Relaxed structures from a DFT study of interstitial H near the interface of SiO2 on Si(111)

They can include metastable forms and reference structures, such as a clean host or a free molecule. Learned potentials proposed many of the starting structures, and made any amorphous part.

A periodic cell (H7O85Si182, charge -1), relaxed in HSE06:
274
Lattice="11.5491 0 0 0 13.3358 0 -0.2515 0.7446 30.4363" pbc="T T T"
Si 9.556 3.641 0.487
Si 7.644 0.24 0.625
Si 11.46 0.314 0.661
Si 1.987 3.479 0.707
Si 0.026 6.913 0.713
Si 3.746 6.967 0.732
Si 1.863 10.297 0.722
Si 5.614 10.342 0.671
Si 9.598 10.287 0.671
Si 3.798 0.417 0.752
Si 5.69 3.623 0.817
Si 7.624 6.875 0.86
Si 7.67 2.494 1.379
Si 11.476 2.539 1.398
Si 7.601 9.19 1.352
Si 1.865 12.547 1.416
Si 1.898 5.738 1.473
Si 9.616 5.809 1.466
Si 3.761 9.179 1.528
Si 11.501 9.151 1.477
Si 5.696 12.544 1.46
Si 9.564 12.502 1.464
Si 5.657 5.843 1.571
Si 3.835 2.519 1.74
Si 7.625 9.171 3.75
Si 7.661 2.487 3.768
Si 11.483 2.51 3.785
Si 1.877 5.784 3.837
Si 9.594 5.805 3.822
Si 11.485 9.149 3.828
Si 1.859 12.512 3.792
Si 5.705 12.509 3.823
Si 9.561 12.495 3.818
Si 5.686 5.834 3.902
Si 3.782 9.165 3.868
Si 3.801 2.497 4.029
Si 1.83 1.375 4.643
Si 9.569 1.384 4.596
Si 7.646 4.709 4.587
Si 11.495 4.702 4.638
Si 1.856 8.022 4.606
Si 9.542 8.045 4.582
Si 5.719 8.069 4.631
Si 3.773 11.4 4.619
Si 7.63 11.378 4.591
Si 11.489 11.382 4.595
Si 5.756 1.374 4.652
Si 3.782 4.728 4.719
Si 7.646 4.709 6.947
Si 1.838 1.362 7.002
Si 5.737 1.361 6.999
Si 9.562 1.373 6.961
Si -0.058 4.702 6.987
Si 3.786 4.713 7.045
Si 1.86 8.025 6.961
Si 9.552 8.039 6.955
Si 5.719 8.054 6.987
Si 3.779 11.382 6.981
Si 7.636 11.365 6.957
Si 11.482 11.373 6.954
Si 9.556 3.594 7.748
Si 1.846 10.248 7.742
Si 7.65 0.242 7.767
Si 11.462 0.245 7.779
Si 3.785 0.265 7.777
Si 1.853 3.587 7.785
Si 5.733 3.593 7.755
Si 3.787 6.941 7.78
Si 7.633 6.926 7.767
Si 11.48 6.93 7.756
Si 5.708 10.274 7.772
Si 9.56 10.259 7.755
Si 3.783 0.255 10.144
Si 1.857 3.583 10.131
Si 5.742 3.585 10.099
Si 9.557 3.592 10.097
Si -0.058 6.923 10.117
Si 3.786 6.92 10.128
Si 7.633 6.923 10.133
Si 1.836 10.231 10.097
Si 5.708 10.26 10.132
Si 9.562 10.256 10.125
Si 7.637 13.569 10.121
Si 11.456 13.572 10.137
Si -0.086 2.472 10.883
Si 3.81 2.504 10.881
Si 7.654 2.454 10.892
Si 1.863 5.803 10.92
Si 5.703 5.793 10.911
Si 9.568 5.815 10.893
Si -0.083 9.129 10.945
Si 3.768 9.144 10.887
Si 7.64 9.152 10.916
Si 1.842 12.446 10.877
Si 5.709 12.475 10.939
Si 9.532 12.465 10.96
Si 7.672 2.442 13.242
Si -0.081 2.466 13.224
Si 3.827 2.525 13.225
Si 9.585 5.81 13.243
Si 3.756 9.13 13.23
Si 1.828 12.422 13.222
Si 1.871 5.791 13.284
Si 5.7 5.774 13.271
Si -0.098 9.111 13.325
Si 7.646 9.147 13.279
Si 5.702 12.469 13.308
Si 9.505 12.467 13.334
Si 1.893 1.352 13.814
Si 5.699 8.024 13.943
Si 5.72 1.388 14.029
Si -0.061 4.673 14.046
Si 7.67 4.671 13.959
Si 3.757 11.337 14.035
Si 9.582 1.364 14.127
Si 1.858 8.005 14.074
Si 9.515 7.991 14.146
Si 11.427 11.349 14.073
Si 3.776 4.71 14.175
Si 7.59 11.334 14.187
Si 1.94 1.326 16.09
Si 7.71 4.626 16.279
Si 5.694 8.016 16.256
Si 5.721 1.397 16.373
Si -0.038 4.664 16.4
Si 1.85 7.984 16.434
Si 3.709 11.315 16.383
Si 11.362 11.336 16.433
Si 9.622 1.373 16.522
Si 9.478 7.916 16.547
Si 3.782 4.714 16.611
Si 7.541 11.306 16.605
Si 3.796 13.564 17.017
Si 1.834 3.426 17.128
Si 1.733 10.224 17.116
Si 0.102 13.594 17.06
Si 5.803 3.632 17.181
Si 7.448 6.765 17.167
Si -0.068 6.86 17.23
Si 7.616 13.617 17.164
Si 9.61 3.623 17.312
Si 3.853 7.027 17.297
Si 5.543 10.134 17.255
Si 9.473 10.136 17.331
H 3.725 13.62 18.495
O 0.666 13.751 18.603
O 1.606 2.959 18.698
O 6.925 6.466 18.717
O 1.554 10.228 18.739
O 7.426 0.514 18.776
O 6.119 3.898 18.783
O 9.687 3.801 18.944
O 4.169 7.418 18.887
O 5.223 9.839 18.861
O 9.505 9.922 18.973
Si 1.262 1.608 19.536
Si 0.2 6.66 19.57
Si 6.57 5.184 19.682
H 1.341 5.75 19.809
Si 4.53 8.715 19.833
O 0.602 8.153 20.115
O 7.963 11.677 20.082
Si 8.047 13.287 20.148
O 10.391 6.011 20.217
Si 1.571 9.453 20.154
O 2.599 1.112 20.293
O 9.57 13.753 20.281
Si 9.519 4.62 20.371
Si 8.878 10.389 20.397
O 7.925 4.91 20.491
O 3.115 9.129 20.474
O 0.142 1.9 20.628
O 5.319 5.422 20.692
O 5.498 8.555 21.134
O 7.951 9.272 21.1
O 1.095 10.492 21.269
Si 10.691 0.865 21.377
O 10.041 10.723 21.437
O 7.176 13.82 21.36
O 4.778 1.503 21.611
Si 3.174 1.506 21.748
O 9.92 3.813 21.662
O -0.021 12.849 21.734
Si -0.104 11.272 21.991
Si 6.646 9.258 22.06
O 2.617 2.959 22.195
Si 5.153 5.578 22.3
Si 6.08 0.978 22.396
O 6.267 10.763 22.534
O 10.092 1.567 22.649
O 1.213 6.593 22.587
O 6.546 6.274 22.715
O 3.816 6.412 22.732
H 0.334 6.348 22.895
O 2.703 13.768 22.872
O 5.168 4.179 23.098
Si 10.222 3.211 23.222
O 6.734 2.129 23.297
O 0.307 3.261 23.43
O 5.645 13.117 23.368
O 6.932 8.575 23.514
Si 1.868 3.334 23.603
Si 2.436 6.254 23.595
O -0.011 10.919 23.553
O 9.942 4.821 23.915
Si 6.042 11.651 23.865
Si 6.156 3.387 24.103
O 2.37 4.753 24.145
Si 6.904 7.056 24.071
Si 2.29 0.696 24.422
H 9.478 2.675 24.411
O 0.77 13.582 24.649
O 2.391 2.27 24.713
O 7.396 4.232 24.655
O 8.291 6.62 24.769
O 4.819 11.099 24.759
O 7.337 11.754 24.849
O 2.294 10.872 24.936
H 9.853 13.117 24.884
Si 8.775 5.054 24.964
O 2.291 7.15 24.951
Si 0.703 10.616 24.955
O 5.672 6.715 25.096
O 5.236 2.887 25.342
O 0.539 9.062 25.304
O 3.303 13.238 25.395
Si 3.54 11.654 25.569
Si 11.116 13.091 25.61
Si 1.422 7.943 26.048
O 0.013 11.581 26.053
Si 7.533 11.989 26.437
O 9.158 4.752 26.537
Si 5.69 6.305 26.663
O 7.511 13.551 26.838
O 10.993 0.669 26.929
Si 5.165 3.279 26.9
O 0.303 7.149 26.941
O 8.929 11.316 26.907
O 5.848 4.743 27.024
O 2.448 8.567 27.146
O 6.959 7.114 27.202
O 6.358 11.256 27.243
O 3.757 11.409 27.159
O 4.312 6.746 27.356
O 3.687 3.324 27.537
O 8.503 2.475 27.685
O 5.949 2.163 27.756
O 10.953 3.201 27.769
Si 9.441 3.777 27.786
O 10.617 9.396 27.812
Si 7.351 1.398 27.921
O 1.587 1.829 27.914
Si -0.013 1.711 28.009
Si 3.718 8.081 28.012
O 4.875 9.202 27.991
Si 5.017 10.807 27.974
O 9.432 7.09 28.08
Si 10.879 7.804 28.057
Si 9.305 10.302 28.1
Si 7.943 7.672 28.305
O 8.059 9.281 28.301
Si 2.734 2.676 28.655
O 9.222 4.445 29.271
O 7.421 0.808 29.426
O 11.11 1.131 29.462
O -0.016 7.609 29.519
O 3.324 7.765 29.538
O 9.483 11.139 29.468
O 5.078 11.312 29.501
O 3.535 1.613 29.598
O 2.059 3.866 29.555
O 7.287 7.245 29.701
H 1.635 10.988 29.669
H 5.275 4.387 29.775

A periodic cell (H13O170Si364, charge +1), relaxed in HSE06:
547
Lattice="11.5491 13.3358 0 -11.5491 13.3358 0 -0.2515 0.7446 30.4363" pbc="T T T"
Si -2.001 3.616 0.556
Si -2.001 16.952 0.566
Si -0.113 0.275 0.701
Si 1.965 3.448 0.73
Si 0.03 6.894 0.737
Si 3.762 6.932 0.746
Si -5.944 10.328 0.706
Si -1.962 10.252 0.689
Si 1.851 10.275 0.74
Si 5.598 10.325 0.7
Si -3.927 13.542 0.664
Si 7.61 13.538 0.656
Si -0.103 13.613 0.716
Si 0.032 20.237 0.742
Si -1.975 23.581 0.68
Si 1.851 23.61 0.736
Si -7.768 13.722 0.784
Si 3.781 13.726 0.799
Si 1.96 16.787 0.755
Si -5.868 16.932 0.832
Si 5.678 16.933 0.835
Si 3.758 20.27 0.75
Si -3.926 6.851 0.859
Si -3.93 20.194 0.863
Si -0.081 2.503 1.435
Si -3.957 9.165 1.365
Si 7.584 9.167 1.375
Si -9.698 12.52 1.441
Si -3.894 15.8 1.41
Si 7.654 15.798 1.402
Si 1.902 5.714 1.48
Si -1.934 5.797 1.487
Si -0.054 9.131 1.5
Si 3.751 9.15 1.537
Si -7.797 9.153 1.536
Si -5.869 12.524 1.503
Si -2.001 12.467 1.488
Si 1.856 12.518 1.455
Si 5.675 12.519 1.507
Si 9.54 12.463 1.475
Si -0.084 15.841 1.452
Si -1.934 19.138 1.484
Si 1.9 19.055 1.492
Si -0.059 22.473 1.498
Si -5.882 19.15 1.589
Si 5.666 19.152 1.588
Si -7.724 15.834 1.751
Si 3.825 15.837 1.765
Si -0.075 2.492 3.814
Si -1.963 5.797 3.842
Si 1.874 5.771 3.846
Si -0.072 9.137 3.848
Si -3.932 9.156 3.764
Si 7.614 9.157 3.77
Si -9.702 12.498 3.815
Si -2 12.477 3.84
Si 1.849 12.496 3.825
Si 9.546 12.475 3.831
Si -3.901 15.806 3.797
Si -0.076 15.829 3.828
Si 7.648 15.805 3.79
Si -1.962 19.135 3.841
Si -0.073 22.476 3.847
Si 3.773 9.149 3.878
Si -7.775 9.151 3.877
Si -5.856 12.497 3.859
Si 5.69 12.494 3.862
Si 1.874 19.109 3.854
Si -5.863 19.154 3.919
Si 5.686 19.155 3.918
Si -7.758 15.821 4.042
Si 3.793 15.822 4.053
Si -3.906 4.694 4.601
Si -0.056 4.692 4.646
Si -2.013 8.036 4.598
Si 1.851 8.01 4.616
Si -5.836 8.056 4.637
Si 5.712 8.055 4.64
Si -7.786 11.385 4.635
Si -3.928 11.362 4.606
Si -0.07 11.369 4.614
Si 3.764 11.381 4.641
Si 7.621 11.363 4.609
Si -1.99 14.703 4.617
Si 9.56 14.702 4.608
Si -3.905 18.033 4.603
Si -2.013 21.374 4.599
Si 1.85 21.35 4.617
Si -0.071 24.708 4.61
Si 3.779 4.717 4.726
Si -9.723 14.698 4.659
Si -5.805 14.701 4.673
Si 1.828 14.698 4.667
Si 5.747 14.699 4.675
Si -0.057 18.031 4.652
Si 3.781 18.055 4.731
Si -3.91 4.704 6.961
Si -0.064 4.701 6.995
Si -2.006 8.037 6.969
Si 1.853 8.024 6.969
Si -5.837 8.051 6.991
Si 5.712 8.052 6.994
Si -7.78 11.379 6.994
Si -3.92 11.361 6.967
Si -0.076 11.37 6.971
Si 3.769 11.377 6.999
Si 7.629 11.362 6.97
Si -9.717 14.696 7.015
Si -5.822 14.698 7.016
Si -1.995 14.704 6.977
Si 1.833 14.695 7.021
Si 5.728 14.696 7.018
Si 9.554 14.703 6.97
Si -3.908 18.042 6.962
Si -0.063 18.039 6.999
Si -2.005 21.374 6.97
Si 1.853 21.362 6.969
Si -0.077 24.708 6.968
Si 3.779 4.712 7.052
Si 3.781 18.048 7.056
Si 1.839 23.586 7.749
Si -0.092 0.246 7.786
Si -1.995 3.592 7.752
Si 1.849 3.588 7.789
Si -3.922 6.924 7.772
Si -0.072 6.93 7.759
Si 3.783 6.941 7.779
Si 1.84 10.247 7.752
Si -5.846 10.272 7.771
Si -1.995 10.258 7.764
Si 5.704 10.272 7.776
Si -7.77 13.601 7.785
Si -3.906 13.576 7.77
Si -0.091 13.58 7.788
Si 3.781 13.599 7.789
Si 7.645 13.577 7.773
Si -5.823 16.931 7.763
Si -1.994 16.929 7.754
Si 1.851 16.924 7.792
Si 5.727 16.929 7.767
Si -3.921 20.262 7.773
Si -0.071 20.268 7.761
Si 3.783 20.278 7.778
Si -1.995 23.595 7.765
Si -1.997 3.599 10.101
Si 1.849 3.594 10.133
Si -3.925 6.928 10.136
Si -0.062 6.933 10.118
Si 3.781 6.932 10.123
Si 1.831 10.242 10.106
Si -5.845 10.269 10.126
Si -1.994 10.263 10.129
Si 5.704 10.271 10.132
Si -7.773 13.602 10.149
Si -3.917 13.577 10.119
Si -0.097 13.58 10.144
Si 7.633 13.578 10.123
Si 11.451 13.582 10.143
Si -5.818 16.933 10.105
Si -1.995 16.937 10.101
Si 1.852 16.929 10.137
Si 5.731 16.929 10.11
Si -3.924 20.268 10.138
Si -0.06 20.27 10.119
Si 3.783 20.267 10.122
Si -1.994 23.601 10.132
Si 1.831 23.579 10.102
Si 3.778 13.601 10.154
Si -0.088 2.483 10.886
Si -1.984 5.825 10.885
Si 1.864 5.816 10.911
Si -0.087 9.14 10.942
Si -7.781 9.156 10.875
Si -3.916 9.16 10.911
Si 3.769 9.156 10.88
Si -9.71 12.46 10.88
Si -5.841 12.485 10.926
Si 1.839 12.459 10.884
Si 5.709 12.486 10.934
Si -3.901 15.801 10.879
Si -0.086 15.817 10.886
Si 3.802 15.849 10.894
Si 7.649 15.8 10.888
Si -7.749 15.852 10.885
Si -5.855 19.143 10.91
Si 5.693 19.14 10.912
Si -1.982 19.163 10.884
Si 1.866 19.152 10.912
Si -3.915 22.499 10.917
Si -0.086 22.478 10.942
Si -2.02 12.475 10.955
Si 9.529 12.477 10.96
Si -0.084 2.488 13.228
Si -1.968 5.83 13.231
Si 3.761 9.155 13.218
Si -9.722 12.446 13.223
Si 1.828 12.445 13.229
Si -3.889 15.799 13.224
Si -0.082 15.821 13.226
Si 7.661 15.797 13.236
Si -7.737 15.882 13.229
Si 3.814 15.877 13.24
Si -1.966 19.169 13.229
Si 3.761 22.49 13.212
Si 1.876 5.817 13.272
Si -0.102 9.131 13.319
Si -3.913 9.162 13.27
Si -5.846 12.487 13.289
Si -2.048 12.485 13.326
Si 5.704 12.49 13.299
Si 9.501 12.488 13.333
Si -5.863 19.134 13.269
Si 5.684 19.129 13.272
Si 1.878 19.152 13.272
Si -3.913 22.505 13.277
Si -0.101 22.47 13.319
Si -9.664 14.709 13.834
Si 1.885 14.706 13.845
Si -3.886 4.696 13.932
Si -5.856 8.042 13.943
Si -3.885 18.033 13.922
Si -0.053 4.705 14.023
Si 1.865 8.036 14.047
Si 5.694 8.046 13.95
Si -7.783 11.36 14.011
Si 3.766 11.36 14.02
Si -5.836 14.741 14.003
Si 5.716 14.741 14.025
Si -0.052 18.039 14.017
Si 1.867 21.373 14.044
Si -2.039 8.012 14.126
Si -0.122 11.371 14.061
Si -1.979 14.723 14.101
Si 9.574 14.724 14.115
Si -2.037 21.351 14.125
Si -0.121 24.71 14.062
Si -3.962 11.351 14.168
Si 7.588 11.357 14.184
Si -7.779 18.067 14.182
Si 3.767 18.063 14.189
Si -9.626 14.689 16.116
Si 1.922 14.681 16.13
Si -3.861 18.001 16.234
Si 7.686 17.997 16.245
Si -5.862 8.039 16.259
Si 5.688 8.046 16.269
Si -5.844 14.755 16.341
Si -0.022 4.72 16.371
Si 1.875 8.042 16.399
Si -7.816 11.348 16.354
Si 3.733 11.35 16.364
Si -0.185 11.364 16.417
Si 5.712 14.753 16.368
Si -0.018 18.05 16.363
Si 1.881 21.38 16.396
Si -0.182 24.705 16.419
Si -2.08 7.946 16.521
Si -1.953 14.749 16.49
Si 9.605 14.75 16.508
Si -2.073 21.289 16.519
Si -4.01 11.325 16.584
Si 7.54 11.338 16.604
Si -7.779 18.078 16.629
Si 3.765 18.07 16.638
Si -7.754 13.588 17.012
Si 3.796 13.587 17.032
Si 1.816 3.458 17.148
Si 1.761 10.282 17.082
Si -11.478 13.628 17.062
Si -3.951 13.639 17.123
Si 0.055 13.624 17.055
Si -5.748 16.981 17.143
Si -4.095 20.13 17.147
Si 1.762 23.62 17.08
Si -1.935 3.688 17.233
Si -4.104 6.79 17.156
Si -0.042 6.938 17.17
Si 7.611 13.649 17.167
Si 1.807 16.785 17.163
Si -1.935 17.022 17.217
Si 5.799 16.982 17.163
Si -0.036 20.27 17.154
Si 3.846 7.062 17.31
Si -6 10.157 17.26
Si -2.067 10.163 17.298
Si 5.551 10.163 17.273
Si 3.848 20.392 17.305
Si -2.066 23.508 17.302
H -7.798 13.622 18.492
H 3.741 13.618 18.511
O -10.988 13.796 18.643
O 0.496 13.799 18.646
O 1.531 3 18.729
O -4.636 6.471 18.711
O 1.638 10.318 18.714
O 1.496 16.326 18.741
O -4.614 19.792 18.707
O 1.652 23.667 18.712
O -4.154 13.839 18.759
O 7.434 13.87 18.793
O -5.396 17.201 18.757
O 6.147 17.218 18.769
O -1.821 3.931 18.87
O 4.121 7.461 18.917
O -6.308 9.864 18.878
O 5.231 9.865 18.888
O -1.816 17.26 18.86
O 4.132 20.795 18.907
O -2.017 9.95 18.951
O -2.01 23.299 18.95
Si 0.165 6.852 19.502
Si -10.341 14.973 19.541
Si 1.16 14.964 19.549
Si 0.159 20.19 19.481
Si -4.965 18.497 19.634
Si 6.566 18.515 19.655
Si -7.019 8.746 19.843
H 1.214 5.879 19.88
Si 4.518 8.751 19.852
H 1.183 19.202 19.892
O -1.291 6.292 20.046
O -1.318 19.652 20
O 0.591 8.315 20.126
Si 1.598 9.597 20.145
O -3.607 11.647 20.083
O 7.993 11.695 20.104
Si -3.533 13.243 20.093
O 0.596 21.651 20.089
Si 1.611 22.922 20.132
Si -2.022 4.84 20.205
Si 8.035 13.301 20.159
Si -2.012 18.19 20.177
O -2.04 13.77 20.317
O 2.492 14.406 20.271
O -8.981 14.46 20.269
Si -2.658 10.365 20.369
O 9.543 13.824 20.351
Si -2.648 23.726 20.37
O -3.613 4.923 20.472
O 3.125 9.227 20.526
O -3.605 18.223 20.468
O 3.136 22.552 20.511
O 0.162 1.894 20.738
O 0.081 15.235 20.728
O -6.214 18.691 20.668
O 5.314 18.711 20.678
O -3.579 22.59 21.038
O -6.033 8.523 21.135
O 5.511 8.505 21.136
O -3.567 9.236 21.069
O 1.086 10.709 21.196
O 1.114 24.009 21.209
O -1.522 10.742 21.43
O -4.367 13.79 21.357
O 7.199 13.819 21.403
Si -0.974 14.239 21.424
Si 10.644 14.24 21.444
O -1.497 24.04 21.436
O -1.388 4.166 21.511
O 4.75 14.698 21.521
O -1.345 17.561 21.496
O -6.799 14.793 21.631
Si -8.425 14.828 21.722
Si 3.156 14.779 21.684
Si 6.7 9.175 22.034
Si -0.146 11.311 22.025
O -0.243 12.931 22.006
Si -0.124 24.624 22.019
O -0.174 26.235 21.959
Si -4.85 9.165 22.053
O 2.718 16.285 22.104
O -8.852 16.318 22.167
Si -5.552 14.126 22.32
Si -6.34 18.837 22.265
Si 5.17 18.852 22.284
Si 6.02 14.22 22.383
O 1.409 6.756 22.591
O -5.236 10.65 22.607
O 6.309 10.631 22.611
O -1.706 15.181 22.568
O 1.37 20.278 22.604
O -4.94 6.112 22.689
O 10.036 15.135 22.656
O -4.897 19.393 22.699
O 3.96 6.394 22.777
Si -1.107 16.703 22.819
O 3.911 19.773 22.755
Si -1.121 3.367 22.871
H 0.618 7.166 22.94
O -8.91 13.781 22.856
O 2.64 13.772 22.851
O -6.376 17.39 23.046
H 0.657 20.785 22.994
O 5.088 17.457 23.095
O 0.41 16.574 23.232
O 0.414 3.467 23.292
O 5.585 12.988 23.3
O -4.803 15.35 23.297
H -3.826 15.327 23.26
O -5.919 13.006 23.358
O 6.573 15.363 23.36
O -4.453 21.733 23.424
O -4.478 8.42 23.46
O 0.009 10.831 23.544
Si 1.981 16.695 23.489
O 0.022 24.155 23.544
Si 1.971 3.395 23.565
Si 2.566 6.319 23.631
Si 2.516 19.704 23.594
Si -5.491 11.543 23.918
Si 6.044 11.576 23.889
Si -4.55 6.903 24.023
O 2.316 18.161 23.984
Si -4.523 20.238 24.008
O -1.882 4.045 24.102
O 2.488 4.791 24.125
Si 5.976 16.619 24.149
O -1.818 17.398 24.081
Si -5.527 16.666 24.174
Si -9.293 14.031 24.424
Si 2.293 14.051 24.416
O -3.149 6.342 24.638
O 2.397 15.644 24.641
O -3.126 19.673 24.635
O -10.802 13.584 24.689
O 0.771 13.63 24.706
O -9.206 15.619 24.676
O -6.731 11.055 24.805
O 4.824 11.052 24.799
O -4.232 17.334 24.775
O 7.208 17.407 24.798
O 2.303 10.891 24.938
O -4.201 11.743 24.877
O 7.333 11.756 24.863
H -1.665 13.117 24.886
H 9.855 13.076 24.878
O 2.381 7.149 25.011
Si 0.727 10.581 24.957
O 2.374 20.452 25.032
Si 0.721 23.9 24.963
O 2.301 24.209 24.96
Si -2.923 4.775 25.063
Si -2.84 18.13 25.064
O -5.738 19.953 25.059
O 5.78 19.972 25.073
O 0.598 9.023 25.299
O -6.447 16.069 25.326
O 0.596 22.336 25.288
O -8.236 13.24 25.351
O 3.324 13.249 25.36
O 5.028 16.182 25.377
Si -8.008 11.656 25.598
Si 3.552 11.662 25.585
Si -0.416 13.07 25.649
Si -0.451 26.376 25.641
O 0.016 11.549 26.036
O 0.006 24.863 26.042
Si 1.477 7.934 26.1
Si 1.473 21.254 26.106
Si -3.997 11.97 26.477
Si 7.536 11.986 26.457
O -2.458 4.649 26.606
O -2.403 17.993 26.601
Si -5.822 19.576 26.64
Si 5.726 19.604 26.656
O -4.013 13.544 26.835
O 7.519 13.551 26.841
O -2.599 11.298 26.92
O 8.936 11.307 26.905
Si -6.471 16.521 26.91
Si 5.086 16.585 26.94
O -5.795 17.988 26.929
O 0.349 7.13 26.96
O 10.95 13.946 26.956
O -0.587 13.955 26.974
O 5.791 18.041 27.037
O 0.34 20.46 26.97
O -4.513 7.019 27.177
O 2.485 8.571 27.191
O 3.76 11.432 27.174
O -7.782 11.451 27.184
O -4.489 20.253 27.193
O 2.469 21.917 27.195
O 4.374 6.774 27.293
O -5.187 11.267 27.272
O 6.36 11.274 27.269
O 4.36 20.128 27.301
O -7.935 16.581 27.538
O 3.631 16.651 27.607
O -5.636 15.427 27.723
O 5.911 15.46 27.736
O -0.623 3.136 27.789
O -0.91 9.368 27.8
O -3.087 15.78 27.75
O 8.473 15.757 27.805
O -0.612 16.47 27.81
O -0.929 22.698 27.787
Si -2.131 3.709 27.887
O -9.999 15.085 27.938
O 1.574 15.103 27.937
Si -2.113 17.044 27.895
Si -0.049 1.644 28.05
Si 3.777 8.075 28.028
O -6.659 9.228 28.012
O 4.91 9.214 27.988
Si -6.531 10.83 28.015
Si 5.018 10.823 28
Si -4.227 14.685 27.963
Si 7.3 14.689 27.966
Si 3.759 21.419 28.036
O -2.075 7.049 28.085
Si -0.637 7.78 28.079
Si -2.229 10.262 28.106
Si -0.02 14.983 28.066
O -2.071 20.372 28.116
Si -0.639 21.12 28.088
Si -2.257 23.588 28.076
O -3.473 9.232 28.243
O -3.495 22.543 28.166
Si -3.571 7.622 28.301
Si -3.573 20.939 28.298
Si -8.866 15.944 28.694
Si 2.694 15.967 28.716
O -2.314 4.428 29.331
O -2.328 17.749 29.335
O -0.479 1.074 29.494
O 0.009 7.606 29.538
O 3.408 7.7 29.537
O -2.074 11.085 29.479
O -6.474 11.336 29.532
O 5.061 11.311 29.526
O -4.188 14.091 29.453
O 7.321 14.072 29.453
O -0.454 14.413 29.508
O 0.017 20.962 29.545
O 3.384 21.045 29.545
O -2.118 24.383 29.468
O 2.016 3.81 29.569
O -8.032 14.9 29.616
O 3.513 14.909 29.636
O 1.987 17.143 29.597
O -4.251 7.227 29.691
H 1.618 10.98 29.685
O -4.264 20.587 29.692
H 1.618 24.31 29.681
H -6.272 17.691 29.785
H 5.263 17.695 29.791
